Relaxed crystal structures

KNpIrH6 (P4/nmm), relaxed in r2SCAN:
{"group": "P4/nmm", "origin": 2, "cell": {"a": 5.292, "c": 8.026}, "sites": [["Np", "2a", 0.75, 0.25, 0], ["K", "2b", 0.75, 0.25, 0.5], ["Ir", "2c", 0.25, 0.25, 0.2133], ["H", "2c", 0.25, 0.25, -0.0025], ["H", "2c", 0.25, 0.25, 0.4199], ["H", "8j", 0.4772, 0.4772, 0.2159]]}
